Relaxed crystal structures

Be11CN6 (R3), relaxed in r2SCAN:
{"group": "R3", "cell": {"a": 7.69, "c": 7.112}, "sites": [["C", "3a", 0, 0, -0.0037], ["N", "9b", 0.4197, 0.1371, 0.0129], ["N", "9b", 0.5643, 0.8404, -0.0016], ["Be", "3a", 0, 0, 0.2412], ["Be", "3a", 0, 0, 0.7252], ["Be", "9b", 0.4262, 0.1373, 0.2564], ["Be", "9b", 0.5894, 0.8866, 0.754], ["Be", "9b", 0.4345, 0.162, 0.7661]]}

BeCN2 (I-4m2), relaxed in r2SCAN:
{"group": "I-4m2", "cell": {"a": 2.97, "c": 8.571}, "sites": [["Be", "2a", 0, 0, 0], ["C", "2c", 0, 0.5, 0.25], ["N", "4f", 0, 0.5, 0.1076]]}

Be2PN3 (Cmc21), relaxed in r2SCAN:
{"group": "Cmc2_1", "cell": {"a": 8.428, "b": 4.873, "c": 4.564}, "sites": [["Be", "8b", 0.1714, 0.3387, 0], ["P", "4a", 0, 0.1764, 0.484], ["N", "8b", 0.16, 0.3267, 0.3794], ["N", "4a", 0, 0.1491, 0.8554]]}
